Computed properties of InSnO3Br (Pmmm)

The formula and the starting structure were drawn at random, so another structure may well be more stable.

How was it computed?
We optimised the atoms and lattice with plane-wave PBEsol in VASP, keeping the symmetry. For comparison we relaxed it with the machine-learned potential MACE-MPA-0.

Computing times, on virtual CPUs of a shared server
Method | k-points | One run
PBEsol (VASP) | 10×9×6 | 4.7 min on 1 CPU
r2SCAN (VASP) | 10×9×6 | 3.4 min on 4 CPUs
MACE-MPA-0 | n/a | under 1 s on 1 CPU
One run is the wall time to compute the 6-atom cell from scratch, at fixed geometry with those k-points, plus any analysis of its bands, orbitals and charges, which differs between methods.

The density of states is a broadened average over interpolated bands, and can be 20% or more from the value at the Fermi level itself. The orbitals' densities at the program's own Fermi level add up to more than the PBEsol density of states. Two such values in three are over 10% too low, and some by half. The formation energy's elemental references include the Br2 molecule.

Where are the atoms?
Orthorhombic, Pmmm (No. 47), with a = 3.596 Å, b = 4.001 Å, c = 6.594 Å
O 1a (0, 0, 0), 2t (1/2, 1/2, 0.197)
Br 1c (0, 0, 1/2)
In 1h (1/2, 1/2, 1/2)
Sn 1e (0, 1/2, 0)

What is known of its stability?
At 0 K, MACE-MPA-0 finds a vibration that is very soft or unstable.

What does the calculation predict?
Formation energy (eV/atom): PBEsol gives −1.098, MACE-MPA-0 gives −1.172
Volume per atom (Å³): PBEsol gives 15.81, MACE-MPA-0 gives 16.56
Bulk modulus (GPa): MACE-MPA-0 gives 97
Density of states at E_F (states/eV per atom): PBEsol gives 0.11

It has no band gap in PBEsol, and the states at the Fermi level are mainly O p.